Relaxed surfaces of PdSe (P42/m)

Miller indices refer to the conventional cell with roughly a = 6.8 Å, c = 7.0 Å. A slab's termination, or an adsorbate's site, needn't be the most stable one. Unless it was free, the lattice is the bulk crystal's, which may come from another functional.

A (103) slab (40 Pd and 40 Se atoms), relaxed in r2SCAN+rVV10:
80
Lattice="6.7565 0 0 0 21.422 0 0 0 25.3473" pbc="T T F"
Se 0.94 2.095 7.364
Se 3.434 12.62 7.57
Se 2.63 20.904 7.805
Se 4.911 9.514 8.315
Pd 6.553 3.957 8.377
Se 5.487 20.047 8.416
Se 1.702 9.751 8.536
Pd 3.474 18.658 8.523
Pd 3.821 14.78 8.557
Pd 0.588 0.223 8.85
Pd 2.883 2.092 8.866
Se 2.135 6.833 9.122
Pd 6.737 8.135 9.138
Se 5.509 5.952 9.248
Pd 3.357 4.737 9.436
Pd 4.844 11.688 9.417
Se 1.347 17.643 9.392
Pd 1.957 11.933 9.474
Se 4.62 16.786 9.587
Pd 3.782 21.053 9.949
Pd 0.026 15.636 9.988
Pd 3.441 8.724 10.142
Se 1.279 3.615 10.191
Se 2.079 14.304 10.174
Pd 6.754 19.388 10.459
Se 4.609 2.771 10.617
Se 5.412 13.713 10.756
Pd 0.026 1.647 11.162
Pd 3.058 17.696 11.248
Pd 1.59 5.763 11.352
Se 4.751 10.36 11.492
Pd 5.155 5.163 11.555
Se 2.126 0.442 11.672
Se 1.28 11.202 11.657
Se 5.503 21.052 11.717
Pd 0.047 9.128 12.028
Pd 3.558 14.603 12.147
Se 2.204 7.984 12.185
Se 1.208 18.699 12.48
Pd 3.378 2.243 12.674
Pd 0 12.954 12.674
Se 5.548 7.209 12.867
Pd 3.198 11.305 13.2
Se 4.552 17.924 13.163
Pd 6.709 16.779 13.319
Se 1.254 4.855 13.631
Se 4.631 4.044 13.676
Se 5.476 14.706 13.69
Pd 1.602 20.745 13.792
Se 2.006 15.548 13.856
Pd 5.166 20.144 13.995
Pd 3.699 8.211 14.099
Pd 6.73 2.838 14.185
Se 1.345 12.195 14.591
Se 2.147 1.715 14.73
Pd 0.003 6.52 14.888
Se 5.477 0.871 15.156
Se 4.678 11.604 15.174
Pd 3.316 17.184 15.205
Pd 2.974 4.854 15.398
Pd 6.73 10.272 15.36
Se 2.137 9.122 15.76
Pd 4.799 13.975 15.873
Pd 1.913 14.22 15.93
Pd 3.4 21.171 15.911
Se 5.409 8.265 15.955
Se 1.248 19.956 16.099
Pd 0.02 17.773 16.209
Se 4.622 19.075 16.225
Pd 3.873 2.394 16.481
Pd 6.169 4.263 16.497
Pd 3.283 7.25 16.824
Pd 2.935 11.128 16.79
Se 5.055 16.156 16.812
Se 1.269 5.861 16.931
Pd 0.203 0.528 16.97
Se 1.845 16.394 17.032
Se 4.126 5.004 17.543
Se 3.323 13.288 17.777
Se 5.817 2.391 17.983

A (112) slab (32 Pd and 32 Se atoms), relaxed in r2SCAN+rVV10:
64
Lattice="9.5551 0 0 0 11.8046 0 0 0 25.2784" pbc="T T F"
Se 9.076 8.928 7.12
Se 2.502 8.603 7.228
Se 5.658 8.286 7.439
Pd 1.168 10.379 8.182
Se 7.025 1.754 8.262
Pd 6.692 4.129 8.446
Pd 7.238 9.924 8.405
Pd 9.302 7.074 8.648
Se 2.368 0.741 8.693
Se 6.965 6.556 8.673
Pd 2.328 6.821 8.799
Pd 4.77 1.227 8.966
Pd 4.005 8.882 9.201
Pd 1.117 2.745 9.405
Se 5.419 10.862 9.706
Se 8.93 11.03 9.728
Se 4.163 5.296 9.839
Se 0.572 5.109 9.871
Pd 8.247 1.486 10.369
Pd 5.71 7.033 10.716
Se 7.165 3.653 10.785
Se 2.428 9.653 10.979
Pd 2.442 0.309 11.144
Pd 4.749 3.259 11.167
Pd 9.547 9.113 11.209
Pd 2.337 6.024 11.389
Se 2.38 2.703 11.462
Se 7.152 8.756 11.755
Pd 8.611 5.305 11.873
Pd 6.101 10.962 12.062
Se 0.531 7.137 12.582
Se 4.164 7.122 12.598
Se 5.392 1.425 12.68
Se 9.024 1.409 12.696
Pd 3.454 9.389 13.216
Pd 0.944 3.242 13.405
Se 2.403 11.595 13.523
Se 7.175 5.843 13.817
Pd 7.218 2.522 13.889
Pd 4.806 5.287 14.111
Pd 7.113 8.238 14.134
Pd 0.008 11.238 14.069
Se 7.127 10.698 14.299
Se 2.39 4.894 14.493
Pd 3.845 1.514 14.562
Pd 1.309 7.06 14.909
Se 5.393 3.25 15.439
Se 8.983 3.437 15.407
Se 0.625 9.321 15.55
Se 4.136 9.488 15.572
Pd 8.439 5.801 15.873
Pd 5.55 11.469 16.077
Pd 4.785 7.319 16.313
Pd 7.227 1.726 16.48
Pd 0.253 1.472 16.63
Se 2.59 1.99 16.605
Se 7.187 7.805 16.585
Pd 2.863 4.418 16.832
Pd 2.317 10.426 16.874
Se 2.53 6.792 17.016
Pd 8.388 9.971 17.097
Se 3.897 0.26 17.839
Se 7.053 11.748 18.05
Se 0.479 11.423 18.158

A (213) slab (48 Pd and 48 Se atoms), relaxed in r2SCAN+rVV10 with the first 34 atoms held:
96
Lattice="11.8046 0 0 3.8672 14.6047 0 0 0 25.3177" pbc="T T F"
Se 9.135 2.517 10.836
Se 3.076 3.627 10.811
Pd 13.054 8.883 11.187
Se 4.732 10.297 11.25
Pd 10.99 12.719 11.282
Se 1.743 0.491 11.541
Se 3.065 7.25 11.528
Pd 5.3 4.229 11.645
Pd 4.172 0.458 11.741
Pd 10.074 0.458 11.741
Pd 6.911 11.292 11.837
Se 6.6 0.425 11.942
Se 9.145 8.271 11.955
Pd 1.221 2.803 12.2
Se 7.478 5.224 12.232
Pd 10.961 6.638 12.295
Se 14.88 13.004 12.646
Se 9.135 11.894 12.671
Pd 9.187 3.656 13.023
Se 12.67 5.07 13.086
Pd 7.123 7.491 13.118
Se 11.003 2.022 13.363
Se 13.548 9.868 13.376
Pd 5.3 13.606 13.481
Pd 4.172 9.835 13.577
Pd 10.074 9.835 13.577
Pd 3.044 6.065 13.672
Se 5.278 3.044 13.79
Se 6.6 9.803 13.777
Pd 13.025 12.18 14.035
Pd 7.094 1.41 14.131
Se 7.478 14.601 14.068
Se 5.268 6.667 14.507
Se 11.013 7.777 14.482
Se 10.584 13.689 6.807
Se 8.324 7.015 7.834
Se 9.514 10.845 7.761
Se 6.918 2.673 7.881
Se 3.784 12.031 8.06
Se 12.864 4.283 8.172
Pd 5.634 10.535 8.225
Se 11.698 1.26 8.339
Pd 8.699 13.125 8.281
Pd 7.749 0.474 8.378
Pd 11.454 12.13 8.423
Pd 10.594 7.539 8.594
Pd 2.091 2.195 8.833
Se 13.026 7.831 8.939
Pd 4.729 3.019 8.962
Se 7.06 8.763 9.066
Se 4.092 0.695 9.223
Pd 3.224 9.581 9.322
Pd 4.985 14.003 9.341
Pd 10.995 3.383 9.449
Se 5.547 5.547 9.572
Se 6.785 12.29 9.552
Pd 2.119 5.715 9.855
Pd 7.985 5.675 9.877
Pd 9.203 9.622 9.887
Se 12.949 13.551 9.978
Se 10.403 5.66 10.114
Pd 6.887 2.141 10.268
Se 11.427 10.523 10.346
Pd 14.989 12.14 10.399
Pd 5.186 7.886 10.458
Pd 3.157 2.407 14.86
Pd 9.026 12.758 14.918
Pd 13.261 8.153 15.049
Se 12.588 14.376 14.971
Se 9.745 4.634 15.204
Se 11.066 11.347 15.339
Pd 10.945 0.672 15.43
Pd 12.163 4.619 15.441
Pd 6.225 4.578 15.463
Se 2.797 4.747 15.746
Se 5.426 12.609 15.765
Pd 9.153 6.911 15.868
Pd 5.119 0.712 15.995
Pd 7.226 10.895 15.977
Se 4.251 9.599 16.095
Se 1.283 1.53 16.251
Se 7.122 2.463 16.378
Pd 3.614 7.275 16.356
Pd 6.253 8.098 16.485
Pd 9.553 2.754 16.724
Pd 12.399 9.82 16.94
Pd 12.561 12.768 16.895
Se 8.45 9.034 16.979
Pd 3.512 11.774 17.037
Se 7.284 6.01 17.145
Pd 6.576 14.363 17.092
Se 8.427 12.868 17.258
Se 13.23 7.621 17.437
Se 11.824 3.279 17.484
Se 14.501 14.053 17.557
Se 13.431 11.21 18.511

A (301) slab (40 Pd and 40 Se atoms), relaxed in r2SCAN+rVV10 with the first 30 atoms held:
80
Lattice="6.7565 0 0 0 21.8648 0 0 0 24.5894" pbc="T T F"
Se 4.68 3.397 10.557
Se 5.446 14.326 10.566
Pd 0 21.425 10.688
Pd 3.589 15.937 10.756
Se 1.31 6.93 10.899
Se 2.077 17.859 10.907
Pd 1.76 12.206 11.024
Pd 4.996 12.076 11.424
Se 4.68 6.422 11.54
Se 5.446 17.352 11.549
Pd 3.168 8.345 11.692
Pd 0 2.856 11.759
Se 1.31 9.955 11.882
Se 2.077 20.885 11.89
Pd 3.378 4.504 12.295
Pd 0 15.437 12.295
Se 4.68 9.989 12.699
Se 5.446 20.919 12.708
Pd 0 6.153 12.83
Pd 3.589 0.664 12.898
Se 2.077 2.587 13.049
Se 1.31 13.522 13.041
Pd 1.76 18.798 13.165
Pd 4.996 18.668 13.566
Se 5.446 2.079 13.691
Se 4.68 13.014 13.682
Pd 3.168 14.937 13.834
Pd 0 9.449 13.901
Se 2.077 5.612 14.032
Se 1.31 16.547 14.024
Se 4.882 15.058 7.267
Se 6.288 4.545 7.353
Se 1.082 17.874 7.473
Pd 3.203 16.685 7.866
Pd 0.144 2.296 8.02
Se 1.384 7.93 8.01
Pd 6.575 20.14 8.036
Pd 3.46 13.285 8.104
Se 5.064 7.69 8.288
Se 4.668 18.562 8.383
Pd 0.102 15.255 8.622
Se 1.284 0.237 8.673
Se 1.896 11.445 8.663
Pd 3.246 9.278 8.806
Pd 1.24 5.613 8.884
Pd 6.213 12.677 8.854
Pd 5.08 5.501 9.294
Se 4.78 21.622 9.263
Se 5.216 10.596 9.439
Pd 3.227 1.665 9.574
Pd 6.705 17.857 9.606
Se 1.358 3.312 9.763
Se 2.091 14.382 9.764
Pd 6.722 8.763 9.962
Pd 3.396 19.764 10.104
Pd 3.36 11.109 14.485
Pd 0.034 0.246 14.628
Se 5.398 5.697 14.826
Se 4.666 16.492 14.825
Pd 3.53 7.344 15.016
Pd 0.051 13.017 14.983
Se 1.54 20.277 15.15
Pd 1.677 3.508 15.295
Se 1.977 9.251 15.326
Pd 5.516 3.396 15.705
Pd 0.544 18.197 15.735
Pd 3.511 21.596 15.783
Se 5.472 8.772 15.917
Se 4.861 19.429 15.926
Pd 6.655 15.618 15.968
Se 2.089 12.312 16.206
Se 1.692 1.319 16.301
Pd 3.296 17.588 16.486
Se 5.372 1.079 16.579
Pd 6.613 6.713 16.569
Pd 0.182 10.734 16.554
Pd 3.554 14.189 16.723
Se 5.675 13 17.117
Se 0.469 4.464 17.236
Se 1.874 15.816 17.322

A (113) slab (40 Pd and 40 Se atoms), relaxed in r2SCAN+rVV10 with the first 32 atoms held:
80
Lattice="9.5551 0 0 4.7776 15.9209 0 0 0 25.1136" pbc="T T F"
Se 4.235 10.168 10.649
Se 10.097 10.156 10.655
Pd 9.555 2.263 10.78
Pd 10.551 6.155 10.823
Se 7.16 1.713 10.888
Pd 6.071 14.025 10.867
Pd 7.166 5.168 11.3
Se 7.173 8.623 11.712
Pd 13.04 12.233 11.733
Pd 3.782 4.182 11.777
Pd 4.778 8.073 11.82
Se 4.235 0.181 11.946
Se 0.542 0.169 11.951
Se 2.382 7.647 12.184
Pd 7.166 10.978 12.34
Se 11.95 14.309 12.496
Se 5.32 5.855 12.735
Se 9.013 5.867 12.729
Pd 5.773 1.854 12.903
Pd 10.848 9.724 12.947
Pd 9.555 13.883 12.86
Se 7.16 13.333 12.968
Pd 2.389 0.867 13.38
Se 2.395 4.322 13.792
Pd 8.262 7.932 13.814
Pd 9.555 3.772 13.9
Pd 13.337 15.802 13.857
Se 4.235 11.8 14.026
Se 10.097 11.789 14.031
Se 7.16 3.346 14.264
Pd 2.389 6.677 14.42
Se 7.173 10.008 14.576
Se 4.13 8.711 7.601
Se 2.599 1.644 7.651
Se 10.367 8.044 7.972
Se 7.418 0.552 8.052
Pd 9.848 0.987 8.196
Se 6.965 7.343 8.184
Pd 7.427 13.332 8.536
Se 5.39 14.494 8.531
Se 9.372 14.639 8.466
Pd 1.55 3.593 8.629
Se 2.232 6.087 8.687
Pd 4.629 6.631 8.769
Pd 6.037 9.476 8.841
Pd 6.054 2.37 8.89
Pd 11.971 9.407 9.199
Pd 5.058 12.082 9.202
Se 12.142 12.933 9.534
Pd 3.64 0.644 9.653
Pd 9.714 12.487 9.715
Se 5.285 4.504 9.848
Se 8.991 4.487 9.757
Pd 8.643 8.267 9.751
Se 7.384 11.365 9.882
Pd 12.038 15.295 10.235
Se 2.44 2.557 10.622
Se 4.232 1.501 14.938
Pd 4.727 9.472 14.873
Se 0.545 1.512 14.995
Pd 6.222 5.454 15.027
Pd 5.814 13.412 15.026
Se 11.86 9.035 15.112
Pd 9.49 5.846 15.549
Pd 9.498 9.892 15.501
Pd 11.99 12.526 15.5
Pd 3.89 3.85 15.66
Pd 8.416 12.562 15.803
Pd 7.087 15.817 15.816
Se 7.137 0.203 15.905
Se 5.231 7.383 16.182
Pd 9.703 15.263 16.334
Se 8.629 7.861 16.388
Pd 7.446 2.537 16.465
Se 3.242 6.001 16.61
Pd 14.12 15.53 16.556
Se 4.309 13.186 16.946
Se 7.692 4.903 16.955
Se 10.348 13.08 17.173
Se 7.6 14.2 17.385

A (130) slab (40 Pd and 40 Se atoms), relaxed in r2SCAN+rVV10 with the first 29 atoms held:
80
Lattice="6.9316 0 0 0 21.366 0 0 0 24.4809" pbc="T T F"
Pd 1.733 6.41 10.345
Pd 5.199 6.41 10.345
Se 1.875 0.586 10.593
Se 5.056 0.586 10.593
Pd 0 18.695 10.657
Pd 3.466 2.449 10.88
Se 1.591 4.025 10.931
Se 5.341 4.025 10.931
Pd 0 9.615 11.413
Pd 3.466 20.298 11.413
Se 1.591 15.204 11.895
Se 5.341 15.204 11.895
Pd 3.466 16.781 11.947
Pd 0 0.535 12.169
Se 1.875 18.643 12.233
Se 5.056 18.643 12.233
Pd 1.733 12.82 12.481
Pd 5.199 12.82 12.481
Se 1.875 6.996 12.73
Se 5.056 6.996 12.73
Pd 0 3.738 12.794
Pd 3.466 8.858 13.016
Se 1.591 10.435 13.068
Se 5.341 10.435 13.068
Pd 3.466 5.341 13.55
Pd 0 16.024 13.55
Se 1.591 0.248 14.032
Se 5.341 0.248 14.032
Pd 3.466 1.825 14.083
Se 1.672 2.275 7.653
Se 5.26 2.275 7.653
Pd 0 17.459 7.898
Pd 3.466 3.876 7.996
Se 1.889 5.792 7.966
Se 5.042 5.792 7.966
Se 1.678 15.522 8.199
Se 5.254 15.522 8.199
Pd 1.908 21.352 8.305
Pd 5.024 21.352 8.305
Pd 3.466 7.556 8.421
Pd 0 13.403 8.685
Pd 3.466 17.219 8.821
Se 1.68 18.928 8.803
Se 5.251 18.928 8.803
Pd 0 10.736 9.004
Pd 3.466 13.962 9.095
Pd 0 3.173 9.214
Se 1.635 8.88 9.62
Se 5.296 8.88 9.62
Pd 3.466 10.482 9.834
Se 1.852 12.347 10.013
Se 5.08 12.347 10.013
Pd 0 15.621 10.08
Se 1.892 3.672 14.259
Se 5.04 3.672 14.259
Pd 0 7.059 14.372
Pd 1.904 19.202 14.623
Pd 5.028 19.202 14.623
Pd 0 9.928 14.877
Se 1.846 13.305 14.934
Se 5.086 13.305 14.934
Pd 3.466 15.196 15.106
Se 1.638 16.777 15.278
Se 5.293 16.777 15.278
Pd 0 1.19 15.714
Pd 3.466 11.665 15.846
Pd 0 14.848 15.897
Pd 3.466 8.469 15.974
Se 1.636 6.843 16.215
Se 5.295 6.843 16.215
Pd 0 12.149 16.22
Pd 1.959 4.44 16.486
Pd 4.972 4.44 16.486
Se 1.687 10.167 16.696
Se 5.245 10.167 16.696
Pd 3.466 0.636 16.905
Se 2.287 19.81 16.951
Se 4.644 19.81 16.951
Se 1.642 2.178 17.261
Se 5.29 2.178 17.261
